Na2PtIBr5 (P1)

Na2PtIBr5 was derived from Na2PtI6 (R-3; itself a constructed crystal) by replacing 83.3% of the I by Br in an ordered pattern.

How was it computed?
Structure relaxed by r2SCAN+D3(BJ) in our DFT code. Relaxed separately: the hybrid HSE06+D3(BJ) (our DFT code).

Computing times, on virtual CPUs of a shared AMD EPYC server
Method | k-points | One run
r2SCAN+D3(BJ) (our DFT code) | 4×4×4 | 3.1 min on 1 CPU
DD-r2SCANH (VASP) | 2×2×2 | not given
HSE06+D3(BJ) (our DFT code) | 2×2×2 | 39 s on 1 CPU
One run is the wall time to compute the 9-atom cell from scratch, at fixed geometry with those k-points, plus any analysis of its bands, orbitals and charges, which differs between methods. One run of DD-r2SCANH (VASP) leaves out the run for its permittivity. Semilocal runs correct the energies, forces and stresses of HSE06+D3(BJ) (our DFT code) for a coarse k-mesh, and a single run's time leaves them out.

Spin-orbit coupling is left out of the properties listed below, though the crystal holds I and Pt. The formation energy's elemental references include the Br2 molecule and the I2 molecule. HSE06+D3(BJ) (our DFT code): In tests on layered crystals, this functional made a layer's own lattice about 1% too small, and put the layers about 3% too close. The HSE06+D3(BJ) k-mesh is coarse, which can put its gap about 0.05 eV off.

What does the calculation predict?
Band gap (eV): r2SCAN+D3(BJ) gives 1.65, HSE06+D3(BJ) gives 2.29
Formation energy (eV/atom): r2SCAN+D3(BJ) gives −1.167, HSE06+D3(BJ) gives −1.150
Volume per atom (Å³): r2SCAN+D3(BJ) gives 28.89, HSE06+D3(BJ) gives 27.57
Bulk modulus (GPa): HSE06+D3(BJ) gives 19

In r2SCAN+D3(BJ) the gap is nearly direct; the valence edge is mainly I p and Br p; the conduction edge is mainly Br p, Pt d and I p. The hybrid DD-r2SCANH in the program VASP disagrees on the band gap, giving 2.93 eV. SCAN+rVV10 in the program VASP has no result, as its relaxation didn't settle in 14 steps.

What is known of its stability?
At 0 K, r2SCAN+D3(BJ) finds no imaginary vibration at the zone centre.

Where are the atoms?
The crystal is triclinic (P1). Its primitive cell in POSCAR format:
Na2PtIBr5
1.0
3.5409 -5.9208 -2.0093
-0.0017 -5.9606 4.1256
-3.5823 -5.939 -2.0313
Na Br I Pt
2 5 1 1
Direct
0.6907 0.7035 0.6888
0.3248 0.3159 0.3057
0.2235 0.6519 0.8831
0.7802 0.3443 0.1178
0.6508 0.8768 0.2292
0.3407 0.1197 0.7821
0.1288 0.7691 0.3497
0.8626 0.2232 0.6403
0.9979 0.9956 0.0033